Relaxed structures from a DFT study of O on Se's site in free-standing monolayer SnSe (puckered)

They can include metastable forms and reference structures, such as a clean host or a free molecule. Learned potentials proposed many of the starting structures, and made any amorphous part.

A slab (OSe49Sn50, charge +2), relaxed in HSE06:
100
Lattice="20.9809 0 0 0 22.5508 0 0 0 19" pbc="T T F"
Sn 0.002 22.526 7.795
Sn 0.071 4.368 7.881
Sn 4.22 4.496 7.94
Sn 8.378 4.482 7.949
Sn 16.632 4.639 7.948
Sn 16.875 8.942 7.894
Sn 0.048 8.99 7.915
Sn 4.185 8.983 7.902
Sn 8.497 13.389 7.921
Sn 12.675 13.536 7.921
Sn 16.805 13.539 7.929
Sn 20.836 18.161 7.899
Se 2.78 20.062 7.906
Sn 4.44 22.541 7.944
Sn 12.63 0.042 7.995
Sn 16.743 0.113 7.981
Se 2.18 2.594 8.004
Sn 12.493 4.585 7.971
Sn 8.281 9.066 7.961
Sn 12.474 9.051 7.961
Sn 20.971 13.488 7.954
Sn 4.15 13.603 7.984
Sn 12.612 18.063 8.002
Sn 16.76 18.078 7.959
Sn 8.546 18.307 8.029
Sn 8.483 0.051 8.059
Se 14.907 6.892 8.122
Se 2.128 7.099 8.129
Se 18.95 7.137 8.142
Se 10.637 11.501 8.092
Se 18.916 11.647 8.127
Se 14.717 11.673 8.139
Se 6.034 16.578 8.09
Se 6.305 2.564 8.152
Se 10.479 2.643 8.245
Se 14.591 2.752 8.192
Se 6.28 7.133 8.198
Se 10.402 7.226 8.163
Se 2.125 11.689 8.19
Se 6.27 11.736 8.168
Se 10.467 16.249 8.204
Se 14.715 16.178 8.194
Se 18.872 16.207 8.154
Se 14.71 20.731 8.232
Se 18.831 20.79 8.224
Se 19.351 2.171 8.323
Se 2.042 16.273 8.311
Se 6.426 20.699 8.34
Se 10.542 20.676 8.257
Sn 3.966 17.95 8.733
O 0.885 22.35 9.696
Sn 1.703 1.646 10.499
Se 0.086 4.865 10.55
Se 20.931 18.597 10.538
Sn 1.912 20.658 10.525
Se 4.195 0.382 10.598
Se 17.066 4.618 10.612
Se 4.195 4.821 10.615
Se 8.348 4.868 10.614
Se 12.511 5.03 10.643
Se 12.762 9.199 10.612
Se 0.031 9.376 10.594
Se 4.193 9.399 10.574
Se 16.829 9.388 10.557
Se 8.337 9.506 10.633
Se 8.563 13.728 10.569
Se 12.626 13.91 10.592
Se 16.821 13.903 10.608
Se 20.938 13.884 10.627
Se 16.802 18.466 10.649
Se 8.411 0.413 10.734
Se 12.588 0.42 10.661
Se 16.7 0.528 10.653
Se 4.159 14.062 10.676
Se 12.64 18.423 10.682
Se 8.464 18.498 10.715
Sn 6.257 2.327 10.846
Sn 2.127 6.731 10.809
Sn 19.011 6.682 10.814
Sn 10.376 6.826 10.847
Sn 14.54 6.938 10.806
Sn 14.755 11.221 10.806
Sn 18.91 11.25 10.811
Sn 6.225 11.315 10.848
Sn 10.345 11.424 10.8
Sn 18.857 15.804 10.827
Sn 6.18 15.992 10.825
Sn 10.489 2.3 10.922
Sn 14.61 2.361 10.879
Sn 18.738 2.411 10.947
Sn 6.22 6.718 10.871
Sn 2.097 11.229 10.857
Sn 10.538 15.734 10.851
Sn 14.708 15.766 10.861
Sn 10.599 20.339 10.945
Sn 14.682 20.334 10.902
Sn 18.792 20.345 10.885
Sn 1.961 15.737 11.024
Sn 6.479 20.407 11.024
Se 4.385 18.248 11.205

A slab (OSe49Sn50, charge +1, net moment 1 μB), relaxed in HSE06:
100
Lattice="20.9809 0 0 0 22.5508 0 0 0 19" pbc="T T F"
Se 2.224 20.557 7.752
Sn 4.304 0.021 7.97
Sn 0.121 22.503 8.015
Sn 4.222 18.009 8.082
Sn 20.959 18.055 8.101
Sn 8.436 0.049 8.165
Sn 12.585 0.035 8.227
Sn 16.768 0.128 8.242
Sn 4.127 4.542 8.242
Sn 20.976 4.555 8.222
Sn 4.187 13.549 8.234
Sn 8.434 18.009 8.182
Se 2.041 2.656 8.337
Se 6.253 2.655 8.318
Sn 8.366 4.56 8.259
Sn 12.553 4.62 8.293
Sn 16.786 4.554 8.334
Sn 4.183 9.068 8.278
Sn 8.335 9.076 8.318
Sn 20.968 9.068 8.306
Sn 20.963 13.543 8.255
Sn 8.404 13.571 8.336
Se 2.071 16.204 8.348
Sn 12.618 18.085 8.284
Sn 16.795 18.124 8.277
Se 6.345 20.717 8.273
Se 10.479 2.715 8.442
Sn 12.565 9.055 8.407
Sn 16.795 9.069 8.354
Sn 12.608 13.559 8.353
Sn 16.777 13.569 8.359
Se 6.36 16.094 8.375
Se 10.499 20.702 8.41
Se 18.874 20.81 8.405
Se 18.939 2.627 8.483
Se 14.644 2.744 8.479
Se 14.715 7.13 8.532
Se 2.096 7.202 8.464
Se 6.271 7.18 8.502
Se 10.446 7.194 8.517
Se 18.861 7.191 8.526
Se 10.555 11.639 8.548
Se 2.079 11.676 8.474
Se 6.307 11.71 8.489
Se 18.856 11.679 8.519
Se 10.538 16.185 8.482
Se 14.728 16.234 8.533
Se 18.872 16.207 8.456
Se 14.704 20.749 8.465
Se 14.688 11.679 8.582
O 0.777 22.415 10.012
Sn 2.033 20.605 10.375
Se 4.085 0.26 10.692
Se 4.143 18.519 10.72
Se 8.336 0.431 10.841
Sn 1.645 1.626 10.821
Se 8.362 18.448 10.839
Se 0.086 18.669 10.754
Se 12.535 0.405 10.896
Se 16.727 0.535 10.922
Se 8.289 4.834 10.944
Se 0.034 4.936 10.897
Se 4.15 4.862 10.912
Se 4.191 9.453 10.947
Se 0.011 13.975 10.913
Se 4.171 13.989 10.892
Se 12.593 18.497 10.949
Se 16.854 18.565 10.947
Sn 6.224 2.276 10.965
Se 16.898 4.783 11.043
Se 12.518 4.978 10.984
Se 0.002 9.429 10.978
Se 16.793 9.448 11.025
Se 8.361 9.468 10.991
Se 8.408 13.95 11.004
Se 12.607 13.994 11.015
Se 16.819 13.988 11.028
Sn 2.102 15.88 11.039
Sn 6.28 15.863 11.05
Sn 6.255 20.314 10.957
Sn 10.425 2.284 11.1
Sn 14.575 2.316 11.14
Sn 18.642 2.567 11.139
Sn 2.103 6.789 11.132
Se 12.63 9.331 11.095
Sn 2.094 11.319 11.149
Sn 18.91 15.85 11.121
Sn 10.459 20.336 11.082
Sn 14.673 20.396 11.133
Sn 18.889 20.439 11.055
Sn 6.193 6.734 11.164
Sn 10.366 6.774 11.176
Sn 18.967 6.781 11.188
Sn 14.537 6.887 11.18
Sn 6.258 11.344 11.164
Sn 10.449 11.299 11.202
Sn 14.708 11.287 11.248
Sn 18.899 11.32 11.193
Sn 10.497 15.853 11.162
Sn 14.692 15.858 11.2

A slab (OSe49Sn50, charge +2), relaxed in HSE06:
100
Lattice="20.9809 0 0 0 22.5508 0 0 0 19" pbc="T T F"
Se 2.212 20.579 7.541
Sn 0.049 22.44 7.89
Sn 4.251 17.948 8.12
Sn 4.361 0.183 8.199
Sn 0.01 18.008 8.192
Sn 16.741 0.119 8.338
Sn 12.606 0.011 8.399
Sn 8.504 0.127 8.399
Sn 0.001 4.566 8.406
Sn 0.003 13.501 8.433
Sn 4.218 13.493 8.42
Sn 8.432 18.039 8.385
Sn 16.823 18.101 8.437
Se 18.836 20.765 8.388
Se 2.01 2.631 8.541
Sn 4.115 4.521 8.518
Sn 16.835 4.523 8.505
Sn 8.423 4.565 8.535
Sn 12.616 4.636 8.497
Sn 4.195 9.033 8.493
Sn 0.006 9.051 8.495
Sn 16.827 9.085 8.539
Sn 8.43 13.533 8.533
Sn 16.765 13.536 8.548
Se 2.103 16.175 8.486
Sn 12.629 18.074 8.472
Se 6.361 20.859 8.49
Sn 8.328 9.04 8.551
Sn 12.593 9.007 8.609
Sn 12.595 13.567 8.563
Se 6.331 16.132 8.632
Se 10.504 20.709 8.633
Se 14.717 20.726 8.632
Se 6.201 2.589 8.675
Se 18.98 2.598 8.695
Se 14.679 2.738 8.671
Se 10.532 2.753 8.7
Se 10.426 7.106 8.741
Se 14.737 7.139 8.739
Se 2.104 7.181 8.706
Se 18.864 7.195 8.741
Se 2.105 11.639 8.689
Se 6.336 11.668 8.723
Se 18.857 11.666 8.725
Se 10.511 16.207 8.702
Se 18.928 16.208 8.713
Se 6.285 7.14 8.761
Se 10.548 11.646 8.8
Se 14.653 11.654 8.798
Se 14.741 16.228 8.752
O 0.69 22.218 9.907
Sn 2.084 20.577 10.073
Se 4.008 18.731 10.718
Se 0.276 18.873 10.836
Sn 1.33 1.454 10.879
Se 3.667 22.505 10.936
Se 16.773 0.496 11.038
Se 8.326 18.502 11.037
Se 12.597 0.377 11.075
Se 8.435 0.488 11.093
Se 0.025 4.925 11.089
Se 0.046 13.951 11.095
Se 4.179 13.961 11.079
Se 12.619 18.49 11.138
Se 16.957 18.629 11.09
Sn 18.94 20.576 11.06
Se 8.261 4.752 11.238
Se 16.913 4.781 11.218
Se 4.13 4.872 11.178
Se 12.603 4.981 11.203
Se 0.003 9.422 11.17
Se 4.209 9.417 11.167
Se 8.384 9.436 11.225
Se 16.791 9.457 11.221
Se 8.398 13.966 11.206
Se 12.603 14.026 11.226
Se 16.812 13.956 11.224
Sn 2.132 15.855 11.193
Sn 6.268 20.398 11.153
Sn 14.637 2.28 11.328
Sn 6.507 2.496 11.338
Sn 18.671 2.55 11.348
Se 12.585 9.271 11.306
Sn 6.308 15.81 11.305
Sn 10.492 20.334 11.306
Sn 14.732 20.384 11.314
Sn 10.558 2.283 11.362
Sn 6.164 6.736 11.43
Sn 2.086 6.793 11.384
Sn 10.533 6.828 11.402
Sn 14.664 6.847 11.395
Sn 18.987 6.783 11.405
Sn 2.109 11.293 11.372
Sn 6.276 11.308 11.403
Sn 18.915 11.318 11.404
Sn 18.909 15.776 11.374
Sn 10.501 15.883 11.386
Sn 14.691 15.872 11.418
Sn 10.463 11.264 11.456
Sn 14.711 11.269 11.459

A slab (OSe49Sn50), relaxed in HSE06:
100
Lattice="20.9809 0 0 0 22.5508 0 0 0 19" pbc="T T F"
Sn 20.951 0.058 7.95
Sn 20.832 18.11 7.939
Sn 4.319 22.434 7.907
Sn 4.078 18.122 7.981
Se 2.387 20.366 7.966
Sn 8.431 0.016 8.055
Sn 12.561 0.058 8.095
Sn 16.701 0.168 8.121
Se 2.155 2.612 8.142
Sn 0.04 4.394 8.07
Sn 4.196 4.521 8.072
Sn 8.349 4.561 8.082
Sn 12.47 4.657 8.146
Sn 0.018 9.031 8.121
Sn 4.152 9.058 8.087
Sn 8.256 9.143 8.142
Sn 12.672 13.425 8.134
Sn 16.794 13.523 8.127
Sn 4.08 13.648 8.073
Sn 20.928 13.551 8.067
Sn 8.263 13.683 8.128
Sn 8.495 17.942 8.06
Sn 12.621 18.069 8.12
Sn 16.746 18.099 8.09
Se 6.305 2.654 8.207
Sn 16.671 4.645 8.199
Sn 16.862 8.926 8.158
Sn 12.444 9.17 8.183
Se 1.954 16.299 8.201
Se 6.404 20.637 8.205
Se 10.454 2.707 8.313
Se 14.557 2.816 8.348
Se 2.11 7.163 8.287
Se 6.243 7.195 8.333
Se 10.354 7.312 8.343
Se 10.729 11.41 8.333
Se 2.056 11.711 8.297
Se 18.88 11.65 8.31
Se 6.179 11.822 8.299
Se 6.548 15.924 8.256
Se 10.602 16.142 8.316
Se 14.716 16.203 8.325
Se 18.807 16.196 8.257
Se 10.523 20.698 8.272
Se 14.674 20.771 8.323
Se 18.773 20.865 8.312
Se 14.954 6.862 8.382
Se 18.96 7.129 8.357
Se 14.761 11.611 8.373
Se 19.245 2.287 8.469
O 0.739 22.485 9.902
Se 4.205 0.33 10.574
Se 20.863 18.621 10.573
Sn 1.823 20.7 10.574
Se 8.363 0.391 10.72
Sn 1.733 1.676 10.652
Se 4.179 4.844 10.744
Se 0.113 4.864 10.736
Se 4.155 9.472 10.748
Se 20.942 13.982 10.721
Se 4.058 14.106 10.73
Se 4.376 18.222 10.654
Se 8.455 18.41 10.716
Se 12.534 0.435 10.763
Se 16.647 0.557 10.796
Se 8.317 4.91 10.754
Se 12.433 5.05 10.818
Se 0.026 9.419 10.788
Se 16.871 9.375 10.819
Se 8.248 9.574 10.806
Se 8.618 13.698 10.796
Se 12.676 13.9 10.793
Se 16.813 13.939 10.791
Se 12.604 18.465 10.784
Se 16.768 18.522 10.766
Sn 6.226 2.263 10.866
Se 17.081 4.605 10.874
Se 12.816 9.15 10.851
Sn 18.862 15.847 10.928
Sn 1.971 15.953 10.883
Sn 6.118 16 10.915
Sn 6.33 20.219 10.877
Sn 10.487 20.324 10.941
Sn 18.767 20.394 10.948
Sn 10.403 2.283 10.969
Sn 14.542 2.375 11.008
Sn 6.199 6.747 10.991
Sn 19.02 6.664 11.017
Sn 2.13 6.752 10.952
Sn 10.325 6.869 11.003
Sn 14.513 6.913 11.036
Sn 14.767 11.175 11.036
Sn 2.065 11.327 10.966
Sn 18.915 11.288 10.982
Sn 6.159 11.417 10.968
Sn 10.318 11.443 10.997
Sn 10.566 15.713 10.982
Sn 14.712 15.794 10.988
Sn 14.635 20.379 10.984
Sn 18.729 2.399 11.093

A slab (OSe49Sn50, charge -1, net moment 1 μB), relaxed in HSE06:
100
Lattice="20.9809 0 0 0 22.5508 0 0 0 19" pbc="T T F"
Sn -0.002 4.571 7.934
Sn -0.002 0.182 8.011
Se 2.12 2.713 8.099
Se 18.861 2.712 8.103
Sn 4.247 4.565 8.085
Sn 16.731 4.566 8.087
Sn 4.227 9.069 8.146
Sn 16.754 9.072 8.149
Sn 20.977 9.079 8.108
Sn 20.978 18.027 8.111
Sn 4.194 22.541 8.055
Sn 16.787 22.544 8.06
Sn 8.402 0.039 8.162
Sn 12.583 0.04 8.164
Sn 8.392 4.539 8.154
Sn 12.593 4.541 8.156
Se 2.109 7.205 8.245
Se 18.869 7.203 8.248
Sn 8.44 9.067 8.202
Sn 12.544 9.069 8.204
Sn -0.001 13.554 8.172
Sn 4.243 13.564 8.177
Sn 8.397 13.605 8.237
Sn 12.588 13.607 8.238
Sn 16.735 13.566 8.18
Sn 4.179 18.096 8.201
Sn 8.405 18.11 8.22
Sn 12.58 18.112 8.223
Sn 16.802 18.1 8.206
Se 6.286 2.631 8.277
Se 10.492 2.636 8.312
Se 14.695 2.627 8.278
Se 6.322 7.179 8.33
Se 14.659 7.178 8.332
Se 2.119 11.691 8.318
Se 18.861 11.691 8.321
Se 2.113 16.169 8.336
Se 18.867 16.169 8.34
Se 6.294 20.678 8.315
Se 14.689 20.677 8.319
Se 2.014 20.763 8.325
Se 18.967 20.761 8.33
Se 10.491 7.125 8.361
Se 6.332 11.676 8.372
Se 10.492 11.708 8.398
Se 14.648 11.674 8.375
Se 6.266 16.229 8.392
Se 10.492 16.206 8.409
Se 14.716 16.228 8.396
Se 10.492 20.68 8.355
O 0.003 0.904 9.995
Se 0.001 4.88 10.611
Se 4.1 0.379 10.696
Se 16.881 0.382 10.701
Sn 1.727 2.058 10.683
Sn 19.26 2.056 10.686
Se 8.351 0.416 10.816
Se 12.629 0.417 10.818
Se 4.157 4.867 10.751
Se 8.371 4.874 10.819
Se 12.609 4.874 10.821
Se 16.822 4.867 10.753
Se 0.001 9.401 10.777
Se 4.188 9.403 10.811
Se 16.793 9.405 10.815
Se 0.002 13.917 10.833
Se 4.2 13.905 10.842
Se 16.781 13.907 10.846
Se 0.002 18.37 10.772
Sn 6.175 2.273 10.938
Sn 14.804 2.272 10.94
Sn 2.073 6.77 10.896
Sn 18.909 6.767 10.899
Se 8.405 9.41 10.866
Se 12.574 9.412 10.868
Se 8.368 13.984 10.898
Se 12.611 13.984 10.9
Se 4.099 18.526 10.865
Se 8.368 18.494 10.877
Se 12.613 18.497 10.88
Se 16.884 18.527 10.87
Sn 10.489 2.266 10.972
Sn 6.247 6.745 10.982
Sn 10.488 6.736 11.019
Sn 14.732 6.743 10.985
Sn 2.085 11.306 10.976
Sn 6.277 11.284 11.028
Sn 14.702 11.282 11.032
Sn 18.899 11.304 10.979
Sn 2.099 15.821 11
Sn 6.248 15.833 11.049
Sn 18.887 15.817 11.004
Sn 2.009 20.356 10.97
Sn 6.252 20.4 10.985
Sn 10.487 20.357 11.027
Sn 14.73 20.398 10.989
Sn 18.976 20.354 10.975
Sn 10.488 11.285 11.054
Sn 14.73 15.83 11.053
Sn 10.489 15.851 11.066

A slab (OSe49Sn50, charge -1, net moment 1 μB), relaxed in HSE06:
100
Lattice="20.9809 0 0 0 22.5508 0 0 0 19" pbc="T T F"
Se 2.22 20.509 7.946
Sn 20.956 18.034 7.966
Sn 4.222 18.051 8.018
Sn 0.144 22.419 8.009
Sn 4.258 22.512 8.035
Sn 8.407 0.021 8.101
Sn 12.596 0.066 8.113
Sn 16.815 0.08 8.098
Sn 0.012 4.517 8.104
Sn 16.77 4.602 8.146
Sn -0.002 9.065 8.147
Sn 16.76 9.075 8.129
Sn 12.556 13.533 8.107
Sn 16.76 13.539 8.091
Sn 0 13.559 8.078
Sn 4.205 13.578 8.096
Sn 8.377 13.585 8.133
Sn 8.424 18.034 8.06
Sn 12.606 18.067 8.089
Sn 16.781 18.077 8.061
Sn 8.332 4.536 8.197
Sn 12.57 4.565 8.165
Sn 4.185 9.037 8.172
Sn 8.339 9.017 8.173
Sn 12.538 9.063 8.173
Se 6.372 16.119 8.214
Se 2.08 16.187 8.189
Se 18.835 16.156 8.199
Se 6.355 20.653 8.198
Se 18.869 20.71 8.231
Se 6.238 2.649 8.344
Se 10.475 2.686 8.33
Se 14.687 2.71 8.318
Se 18.88 2.711 8.297
Sn 4.063 4.431 8.293
Se 14.67 7.183 8.328
Se 18.869 7.217 8.334
Se 10.492 11.646 8.311
Se 2.104 11.694 8.291
Se 6.288 11.699 8.318
Se 14.663 11.653 8.302
Se 18.876 11.68 8.281
Se 10.551 16.166 8.26
Se 14.7 16.195 8.273
Se 10.517 20.724 8.263
Se 14.709 20.756 8.269
Se 6.248 7.129 8.387
Se 2.096 7.188 8.37
Se 10.443 7.16 8.364
Se 1.939 2.578 8.541
O 0.578 22.322 10.045
Se 20.931 18.45 10.605
Sn 1.889 20.61 10.646
Se 4.194 0.201 10.693
Se 16.779 13.941 10.746
Se 4.177 14.011 10.743
Se 20.974 13.975 10.727
Se 4.213 18.387 10.651
Se 8.426 18.411 10.706
Se 12.624 18.472 10.746
Se 16.8 18.478 10.731
Se 8.388 0.374 10.767
Se 12.606 0.417 10.777
Se 16.855 0.459 10.758
Se 12.573 4.931 10.83
Se 16.807 4.925 10.821
Se 20.93 4.976 10.77
Se 12.573 9.422 10.832
Se 4.185 9.466 10.827
Se 8.359 9.455 10.823
Se 16.772 9.467 10.788
Se 20.978 9.477 10.802
Se 12.592 13.939 10.762
Se 8.406 13.96 10.783
Sn 18.948 2.441 10.938
Se 4.149 4.898 10.922
Se 8.354 4.88 10.86
Sn 10.464 15.839 10.934
Sn 14.67 15.8 10.932
Sn 18.881 15.848 10.871
Sn 2.092 15.901 10.867
Sn 6.254 15.938 10.891
Sn 6.17 20.33 10.883
Sn 10.468 20.296 10.923
Sn 18.872 20.309 10.875
Sn 14.693 20.373 10.925
Sn 1.129 1.593 10.955
Sn 6.175 2.125 10.981
Sn 10.464 2.262 10.981
Sn 14.73 2.277 10.973
Sn 2.083 6.797 11.03
Sn 10.446 6.769 11.024
Sn 14.676 6.811 10.985
Sn 18.874 6.844 10.996
Sn 6.284 11.346 10.982
Sn 10.462 11.326 10.975
Sn 14.659 11.32 10.969
Sn 18.869 11.346 10.95
Sn 2.092 11.355 10.959
Sn 6.234 6.744 11.054

A slab (OSe49Sn50), relaxed in HSE06:
100
Lattice="20.9809 0 0 0 22.5508 0 0 0 19" pbc="T T F"
Sn 20.841 18.127 7.94
Sn 4.33 22.44 7.91
Sn 20.972 0.068 7.951
Sn 4.092 18.137 7.985
Se 2.399 20.379 7.977
Sn 8.441 0.028 8.06
Sn 12.571 0.074 8.102
Sn 16.716 0.181 8.121
Se 2.174 2.616 8.146
Sn 0.059 4.4 8.07
Sn 4.209 4.532 8.074
Sn 8.361 4.578 8.089
Sn 12.481 4.67 8.149
Sn 0.03 9.042 8.12
Sn 4.164 9.073 8.091
Sn 8.269 9.157 8.143
Sn 12.688 13.434 8.134
Sn 16.806 13.536 8.126
Sn 20.94 13.567 8.067
Sn 4.092 13.662 8.073
Sn 8.278 13.693 8.129
Sn 8.511 17.95 8.062
Sn 12.634 18.083 8.123
Sn 16.757 18.117 8.091
Se 6.318 2.672 8.212
Sn 16.686 4.652 8.201
Sn 16.879 8.932 8.156
Sn 12.461 9.178 8.183
Se 1.964 16.316 8.205
Se 6.418 20.647 8.212
Se 10.465 2.724 8.317
Se 2.123 7.177 8.287
Se 6.255 7.211 8.336
Se 10.367 7.326 8.349
Se 10.746 11.418 8.336
Se 2.068 11.726 8.297
Se 18.893 11.664 8.309
Se 6.191 11.835 8.303
Se 6.564 15.935 8.259
Se 10.619 16.151 8.319
Se 14.728 16.218 8.328
Se 18.816 16.213 8.256
Se 10.533 20.713 8.276
Se 14.684 20.788 8.323
Se 18.787 20.877 8.31
Se 14.569 2.829 8.353
Se 14.973 6.868 8.384
Se 18.978 7.136 8.359
Se 14.778 11.62 8.373
Se 19.263 2.295 8.466
O 0.755 22.492 9.906
Se 4.223 0.338 10.579
Se 20.873 18.635 10.575
Sn 1.83 20.71 10.584
Se 8.373 0.406 10.724
Sn 1.754 1.681 10.658
Se 0.131 4.872 10.738
Se 4.19 4.861 10.746
Se 20.951 13.996 10.72
Se 4.067 14.121 10.73
Se 4.387 18.237 10.657
Se 8.469 18.418 10.717
Se 12.543 0.449 10.77
Se 16.661 0.571 10.797
Se 8.329 4.928 10.762
Se 12.446 5.065 10.82
Se 0.038 9.433 10.787
Se 16.888 9.385 10.815
Se 4.165 9.487 10.752
Se 8.258 9.589 10.806
Se 8.633 13.709 10.796
Se 12.69 13.908 10.792
Se 16.824 13.952 10.791
Se 12.616 18.479 10.786
Se 16.778 18.538 10.768
Sn 6.234 2.274 10.871
Se 17.099 4.615 10.876
Se 12.835 9.161 10.85
Sn 18.871 15.863 10.927
Sn 1.979 15.966 10.886
Sn 6.126 16.016 10.916
Sn 6.343 20.228 10.882
Sn 10.498 20.335 10.944
Sn 18.779 20.411 10.947
Sn 10.412 2.298 10.973
Sn 14.553 2.388 11.012
Sn 19.038 6.671 11.019
Sn 2.141 6.767 10.953
Sn 6.21 6.763 10.994
Sn 10.338 6.884 11.008
Sn 14.528 6.924 11.037
Sn 14.786 11.184 11.036
Sn 2.074 11.343 10.965
Sn 18.927 11.301 10.981
Sn 6.17 11.432 10.971
Sn 10.33 11.456 10.997
Sn 10.581 15.723 10.985
Sn 14.723 15.806 10.989
Sn 14.647 20.395 10.984
Sn 18.745 2.41 11.09

A slab (OSe49Sn50, charge -2), relaxed in HSE06:
100
Lattice="20.9809 0 0 0 22.5508 0 0 0 19" pbc="T T F"
Sn 20.968 18.074 7.845
Sn 12.505 9.083 7.949
Sn 16.759 9.078 7.942
Sn 16.766 13.53 7.883
Sn 0.008 13.566 7.915
Sn 4.193 13.579 7.929
Sn 8.343 13.597 7.926
Sn 12.538 13.553 7.882
Sn 8.421 18.031 7.868
Sn 12.61 18.046 7.885
Sn 4.21 18.096 7.881
Sn 16.795 18.099 7.893
Se 2.224 20.559 7.886
Sn 4.267 22.5 7.947
Sn 8.418 0.012 7.974
Sn 12.606 0.075 7.97
Sn 16.818 0.062 7.975
Sn 12.597 4.548 8.027
Sn 16.791 4.595 8
Sn -0.001 9.018 8.015
Sn 8.313 8.991 8.003
Se 6.349 16.15 8.025
Se 10.558 16.125 8.022
Se 2.082 16.208 8.028
Se 18.852 16.181 8.019
Se 6.389 20.621 8.039
Sn 0.12 22.469 8.039
Sn 0.027 4.379 8.084
Sn 8.31 4.534 8.096
Se 14.625 7.243 8.116
Sn 4.151 8.994 8.06
Se 2.1 11.698 8.134
Se 6.257 11.687 8.136
Se 10.456 11.684 8.08
Se 14.673 11.652 8.062
Se 18.893 11.681 8.092
Se 14.715 16.191 8.054
Se 10.529 20.728 8.094
Se 14.688 20.736 8.077
Se 18.857 20.68 8.069
Se 10.475 2.693 8.188
Se 14.704 2.691 8.2
Se 10.422 7.146 8.196
Se 18.871 7.207 8.2
Se 6.228 2.637 8.29
Se 18.836 2.703 8.296
Sn 3.967 4.303 8.307
Se 2.08 7.137 8.299
Se 6.225 7.105 8.262
Se 1.88 2.464 8.787
O 0.451 22.142 10.059
Se 12.601 13.924 10.532
Se 16.779 13.938 10.534
Se 8.486 18.339 10.508
Se 4.237 18.372 10.516
Se 12.634 18.427 10.536
Se 20.932 18.43 10.489
Se 4.314 0.09 10.6
Se 16.826 0.342 10.631
Se 8.444 0.352 10.641
Se 12.623 0.412 10.634
Se 16.714 5.028 10.644
Se 8.354 9.48 10.638
Se 12.535 9.484 10.596
Se 16.757 9.49 10.593
Se 4.177 14.024 10.57
Se 8.389 13.973 10.568
Se 20.969 13.989 10.56
Se 16.796 18.467 10.563
Sn 1.867 20.604 10.611
Se 12.573 4.95 10.676
Se 20.86 4.964 10.722
Se 4.172 9.473 10.702
Se 20.97 9.493 10.658
Sn 10.441 11.38 10.746
Sn 14.633 11.358 10.731
Sn 14.662 15.793 10.71
Sn 2.091 15.916 10.699
Sn 10.444 15.861 10.701
Sn 18.873 15.857 10.685
Sn 6.242 15.971 10.705
Sn 10.497 20.237 10.744
Sn 18.874 20.324 10.714
Sn 6.167 20.359 10.733
Sn 14.719 20.378 10.735
Sn 14.802 2.23 10.849
Sn 10.508 2.268 10.834
Se 8.364 4.896 10.75
Sn 14.655 6.885 10.785
Sn 2.08 11.363 10.8
Sn 6.277 11.361 10.799
Sn 18.855 11.356 10.76
Sn 6.228 2.058 10.911
Se 4.158 4.918 10.895
Sn 6.24 6.762 10.933
Sn 10.461 6.782 10.858
Sn 18.819 6.858 10.868
Sn 18.966 2.454 10.971
Sn 2.045 6.765 10.96
Sn 0.831 1.411 11.155

A slab (OSe49Sn50, charge +2), relaxed in rev-vdW-DF2:
100
Lattice="21.3365 0 0 0 21.9672 0 0 0 19" pbc="T T F"
Se 2.238 20.01 7.583
Sn 0.052 21.955 7.978
Sn 4.391 0.178 8.126
Sn 4.313 17.554 8.101
Sn 21.331 17.6 8.156
Sn 8.59 0.131 8.338
Sn 17.036 0.161 8.332
Sn 8.586 17.652 8.348
Sn 12.806 0.098 8.401
Se 2.063 2.554 8.442
Sn 4.178 4.495 8.445
Sn 21.325 4.511 8.367
Sn 4.274 13.216 8.37
Sn 21.32 13.227 8.384
Se 2.127 15.705 8.393
Sn 12.823 17.68 8.448
Sn 17.074 17.711 8.408
Se 6.422 20.198 8.398
Se 19.192 20.181 8.37
Se 6.338 2.516 8.483
Sn 8.541 4.513 8.493
Sn 12.802 4.54 8.466
Sn 17.101 4.479 8.512
Sn 4.253 8.87 8.458
Sn 8.46 8.88 8.517
Sn 17.088 8.903 8.507
Sn 21.319 8.884 8.471
Sn 8.552 13.261 8.512
Sn 12.805 13.299 8.534
Sn 17.049 13.279 8.537
Se 6.451 15.667 8.48
Se 10.679 20.127 8.533
Se 14.947 20.148 8.547
Se 19.294 2.477 8.621
Se 10.67 2.603 8.589
Se 14.925 2.606 8.586
Se 2.124 6.956 8.584
Se 19.164 6.966 8.639
Sn 12.797 8.88 8.62
Se 2.126 11.308 8.568
Se 6.437 11.328 8.615
Se 19.155 11.331 8.621
Se 10.681 15.74 8.607
Se 19.215 15.733 8.554
Se 6.383 6.921 8.657
Se 10.628 6.917 8.653
Se 14.955 6.907 8.664
Se 10.723 11.307 8.696
Se 14.902 11.331 8.707
Se 14.976 15.766 8.66
O 0.715 21.696 10.028
Sn 2.126 20.031 10.17
Se 4.095 18.113 10.789
Se 3.871 0.047 10.91
Sn 1.487 1.566 10.923
Se 0.242 18.255 10.874
Se 12.787 0.332 11.121
Se 8.505 0.38 11.069
Se 17.044 0.409 11.07
Se 0.001 4.763 11.092
Se 0.015 13.563 11.091
Se 4.251 13.57 11.077
Sn 2.154 15.518 11.141
Se 8.475 17.964 11.057
Se 17.229 18.091 11.12
Sn 6.386 19.899 11.116
Sn 19.251 20.056 11.078
Sn 6.459 2.381 11.185
Se 8.385 4.598 11.234
Se 4.191 4.677 11.155
Se 12.777 4.775 11.211
Se 0 9.146 11.187
Se 4.257 9.142 11.176
Se 8.517 9.156 11.237
Se 17.058 9.173 11.232
Se 8.515 13.573 11.235
Se 12.81 13.614 11.25
Sn 6.392 15.49 11.194
Se 12.811 17.963 11.164
Sn 10.657 2.266 11.297
Sn 14.883 2.287 11.294
Sn 19.039 2.455 11.316
Se 17.187 4.616 11.263
Sn 2.11 6.654 11.31
Sn 2.128 11.082 11.297
Sn 6.368 11.079 11.343
Sn 19.216 11.092 11.348
Se 17.114 13.593 11.261
Sn 10.678 15.534 11.337
Sn 19.224 15.479 11.264
Sn 10.66 19.879 11.254
Sn 14.96 19.916 11.272
Sn 6.24 6.611 11.375
Sn 10.652 6.677 11.354
Sn 14.862 6.725 11.363
Sn 19.291 6.677 11.356
Se 12.803 9.037 11.358
Sn 10.601 11.065 11.398
Sn 14.963 11.062 11.417
Sn 14.914 15.529 11.373
